Relaxed structures: Ta(110) on LiTaO3(10−10) (lithium niobate structure)

The metal film is strained to fit the substrate, and the learned potential PET-MAD placed it. DFT then relaxed the substrate's upper half and the film's two nearest planes, with the rest of the film rigid.

The substrate's slab alone (24 Li, 72 O and 24 Ta atoms), relaxed in r2SCAN+rVV10:
120
Lattice="-3.5646 9.5902 0 -12.9007 -4.7951 0 0 0 28.5159" pbc="T T F"
O -6.363 -1.895 5.5
O -14.288 -0.325 5.5
O -8.145 2.9 5.5
O -16.07 4.471 5.5
Li -4.537 -1.643 6.149
Li -12.741 0.679 6.149
Li -6.319 3.152 6.149
Li -14.524 5.474 6.149
O -10.917 -2.257 6.429
O -5.072 1.772 6.428
O -12.699 2.538 6.429
O -6.854 6.567 6.428
O -9.426 0.166 6.499
O -2.361 0.91 6.499
O -11.209 4.961 6.499
O -4.143 5.705 6.499
Ta -0.813 -0.091 6.781
Ta -8.908 1.935 6.781
Ta -2.595 4.704 6.781
Ta -10.691 6.73 6.781
Ta -10.369 -1.19 7.727
Ta -3.961 1.321 7.727
Ta -12.152 3.605 7.727
Ta -5.743 6.116 7.727
O -8.408 -1.944 7.792
O -10.19 2.851 7.792
O -2.968 3.173 7.793
O -4.751 7.968 7.793
O -12.737 -3.861 8.012
O -4.291 -0.567 7.999
O -11.852 0.025 8
O -14.519 0.934 8.012
O -7.499 1.798 8.011
O -6.073 4.228 7.999
O -13.634 4.82 8
O -9.281 6.593 8.011
Li -7.583 -0.162 8.21
Li -1.18 2.362 8.211
Li -9.365 4.633 8.21
Li -2.962 7.157 8.211
O -10.741 -2.365 9.244
O -5.011 1.967 9.244
O -12.524 2.431 9.244
O -6.793 6.762 9.244
O -9.138 0.026 9.415
O -2.234 1.204 9.415
O -10.92 4.821 9.415
O -4.017 5.999 9.415
Ta -11.43 -4.249 9.463
Li -8.635 -3.21 9.463
Ta -4.98 -1.851 9.463
Li -2.185 -0.812 9.463
Ta -13.212 0.547 9.463
Li -10.417 1.586 9.463
Ta -6.762 2.944 9.463
Li -3.967 3.983 9.463
O -13.529 -1.327 9.662
O -6.443 -0.639 9.662
O -15.312 3.468 9.662
O -8.226 4.156 9.662
O -12.715 -3.598 10.74
Li -11.636 -1.546 10.662
Li -5.19 0.778 10.689
Li -13.448 3.209 10.69
Li -6.935 5.558 10.662
O -9.092 6.407 10.74
O -3.992 -0.78 10.822
O -11.777 0.41 10.824
O -14.505 1.182 10.76
O -7.326 1.619 10.76
O -5.764 3.985 10.824
O -13.548 5.176 10.822
Ta -8.067 -0.302 10.887
Ta -1.598 2.097 10.886
Ta -9.856 4.561 10.886
Ta -3.421 6.947 10.888
O -8.45 -2.168 11.03
O -4.929 8.112 11.031
O -10.18 2.651 11.109
O -3.093 3.33 11.11
Li -8.391 2.302 12.233
Li -1.971 4.758 12.226
O -13.575 -1.398 12.299
O -9.205 0.374 12.32
O -8.307 4.18 12.3
O -3.842 5.693 12.32
O -10.876 -2.372 12.412
O -6.576 -0.671 12.352
O -2.067 0.9 12.36
O -15.43 3.403 12.352
O -10.991 5.164 12.36
O -6.896 6.681 12.41
Ta -9.127 -3.362 12.492
Ta -6.222 8.573 12.493
Ta -10.946 1.413 12.563
O -5.227 1.928 12.562
O -12.712 2.323 12.556
Ta -4.482 3.771 12.564
Li -0.211 0.109 13.341
Li -10.104 6.973 13.329
Ta -12.205 -1.675 13.479
Ta -5.649 0.386 13.54
Ta -14.039 3.211 13.541
Ta -7.451 5.287 13.478
O -8.408 -2.261 13.748
O -4.957 8.21 13.749
O -10.193 2.523 13.764
O -3.184 3.423 13.762
O -4.05 -0.56 13.852
O -11.584 0.059 13.906
O -5.848 4.381 13.909
O -13.448 4.972 13.851
Li -8.425 -0.392 14.14
Li -2.01 2.018 14.097
Li -10.219 4.355 14.094
Li -3.747 6.785 14.141
O -12.968 -2.975 14.501
O -8.878 5.777 14.499
O -6.87 0.586 14.825
O -14.833 2.267 14.83

The substrate's slab alone (24 Li, 72 O and 24 Ta atoms), relaxed in r2SCAN+rVV10:
120
Lattice="-3.5646 9.5902 0 -12.9007 -4.7951 0 0 0 28.5159" pbc="T T F"
O -6.363 -1.895 5.5
O -14.288 -0.325 5.5
O -8.145 2.9 5.5
O -16.07 4.471 5.5
Li -4.537 -1.643 6.149
Li -12.741 0.679 6.149
Li -6.319 3.152 6.149
Li -14.524 5.474 6.149
O -10.917 -2.257 6.429
O -5.072 1.772 6.428
O -12.699 2.538 6.429
O -6.854 6.567 6.428
O -9.426 0.166 6.499
O -2.361 0.91 6.499
O -11.209 4.961 6.499
O -4.143 5.705 6.499
Ta -0.813 -0.091 6.781
Ta -8.908 1.935 6.781
Ta -2.595 4.704 6.781
Ta -10.691 6.73 6.781
Ta -10.369 -1.19 7.727
Ta -3.961 1.321 7.727
Ta -12.152 3.605 7.727
Ta -5.743 6.116 7.727
O -8.408 -1.944 7.792
O -10.19 2.851 7.792
O -2.968 3.173 7.793
O -4.751 7.968 7.793
O -12.737 -3.861 8.012
O -4.291 -0.567 7.999
O -11.852 0.025 8
O -14.519 0.934 8.012
O -7.499 1.798 8.011
O -6.073 4.228 7.999
O -13.634 4.82 8
O -9.281 6.593 8.011
Li -7.583 -0.162 8.21
Li -1.18 2.362 8.211
Li -9.365 4.633 8.21
Li -2.962 7.157 8.211
O -10.741 -2.365 9.244
O -5.011 1.967 9.244
O -12.524 2.431 9.244
O -6.793 6.762 9.244
O -9.138 0.026 9.415
O -2.234 1.204 9.415
O -10.92 4.821 9.415
O -4.017 5.999 9.415
Ta -11.43 -4.249 9.463
Li -8.635 -3.21 9.463
Ta -4.98 -1.851 9.463
Li -2.185 -0.812 9.463
Ta -13.212 0.547 9.463
Li -10.417 1.586 9.463
Ta -6.762 2.944 9.463
Li -3.967 3.983 9.463
O -13.529 -1.327 9.662
O -6.443 -0.639 9.662
O -15.312 3.468 9.662
O -8.226 4.156 9.662
Li -11.674 -1.57 10.706
Li -5.192 0.761 10.703
Li -13.457 3.225 10.706
Li -6.975 5.556 10.702
O -12.726 -3.632 10.765
O -3.986 -0.805 10.825
O -11.777 0.403 10.825
O -14.509 1.163 10.765
O -7.34 1.631 10.765
O -5.768 3.99 10.825
O -13.559 5.199 10.825
O -9.122 6.426 10.765
Ta -8.08 -0.275 10.891
Ta -1.63 2.123 10.891
Ta -9.862 4.52 10.891
Ta -3.412 6.918 10.891
O -8.395 -2.165 11.079
O -10.178 2.631 11.079
O -3.101 3.35 11.079
O -4.883 8.145 11.079
O -13.569 -1.419 12.306
O -6.535 -0.599 12.304
Li -0.165 -0.029 12.294
O -9.207 0.374 12.329
O -2.063 0.898 12.33
Li -8.379 2.31 12.291
O -15.351 3.377 12.306
O -8.317 4.196 12.304
Li -1.947 4.766 12.294
O -10.989 5.169 12.329
O -3.845 5.693 12.33
Li -10.161 7.105 12.291
Ta -9.159 -3.37 12.56
O -10.934 -2.488 12.559
Ta -10.941 1.425 12.56
O -5.217 1.925 12.55
O -12.716 2.308 12.559
Ta -4.467 3.762 12.56
O -6.999 6.72 12.55
Ta -6.249 8.557 12.56
Ta -12.238 -1.609 13.566
Ta -5.648 0.413 13.561
Ta -14.021 3.187 13.566
Ta -7.43 5.209 13.561
O -8.404 -2.233 13.729
O -10.186 2.562 13.729
O -3.15 3.403 13.729
O -4.932 8.198 13.729
O -4.016 -0.463 13.916
O -11.562 0.115 13.915
O -5.799 4.332 13.916
O -13.344 4.91 13.915
Li -8.424 -0.396 14.187
Li -1.971 1.998 14.19
Li -10.206 4.399 14.187
Li -3.753 6.793 14.19
O -13.037 -2.606 14.807
O -6.907 0.662 14.798
O -14.819 2.189 14.807
O -8.69 5.457 14.798

The strained film alone (72 Ta atoms), relaxed in r2SCAN+rVV10:
72
Lattice="-3.5646 9.5902 0 -12.9007 -4.7951 0 0 0 28.5159" pbc="T T F"
Ta -11.429 -3.594 17.313
Ta -6.214 -2.262 17.313
Ta -8.959 -1.463 17.313
Ta -11.703 -0.664 17.313
Ta -3.744 -0.131 17.313
Ta -14.447 0.135 17.313
Ta -6.488 0.668 17.313
Ta -9.232 1.467 17.313
Ta -1.273 2 17.313
Ta -11.976 2.266 17.313
Ta -4.017 2.799 17.313
Ta -14.721 3.066 17.313
Ta -6.761 3.598 17.313
Ta -9.506 4.398 17.313
Ta -12.25 5.197 17.313
Ta -4.291 5.73 17.313
Ta -7.035 6.529 17.313
Ta -4.564 8.66 17.313
Ta -12.665 -4.662 19.524
Ta -10.194 -2.531 19.524
Ta -12.938 -1.731 19.524
Ta -4.979 -1.199 19.524
Ta -7.723 -0.399 19.524
Ta -10.468 0.4 19.524
Ta -2.509 0.933 19.524
Ta -13.212 1.199 19.524
Ta -5.253 1.732 19.524
Ta -7.997 2.531 19.524
Ta -10.741 3.33 19.524
Ta -2.782 3.863 19.524
Ta -13.485 4.129 19.524
Ta -5.526 4.662 19.524
Ta -8.27 5.461 19.524
Ta -11.015 6.26 19.524
Ta -3.055 6.793 19.524
Ta -5.8 7.592 19.524
Ta -11.428 -3.598 21.821
Ta -6.213 -2.266 21.821
Ta -8.957 -1.467 21.821
Ta -11.702 -0.668 21.821
Ta -3.742 -0.135 21.821
Ta -14.446 0.131 21.821
Ta -6.487 0.664 21.821
Ta -9.231 1.463 21.821
Ta -1.272 1.996 21.821
Ta -11.975 2.263 21.821
Ta -4.016 2.795 21.821
Ta -14.719 3.062 21.821
Ta -6.76 3.594 21.821
Ta -9.504 4.394 21.821
Ta -12.249 5.193 21.821
Ta -4.289 5.726 21.821
Ta -7.034 6.525 21.821
Ta -4.563 8.656 21.821
Ta -12.664 -4.664 24.151
Ta -10.193 -2.533 24.151
Ta -12.937 -1.733 24.151
Ta -4.978 -1.201 24.151
Ta -7.722 -0.401 24.151
Ta -10.466 0.398 24.151
Ta -2.507 0.931 24.151
Ta -13.21 1.197 24.151
Ta -5.251 1.73 24.151
Ta -7.995 2.529 24.151
Ta -10.74 3.328 24.151
Ta -2.781 3.861 24.151
Ta -13.484 4.127 24.151
Ta -5.525 4.66 24.151
Ta -8.269 5.459 24.151
Ta -11.013 6.258 24.151
Ta -3.054 6.791 24.151
Ta -5.798 7.59 24.151
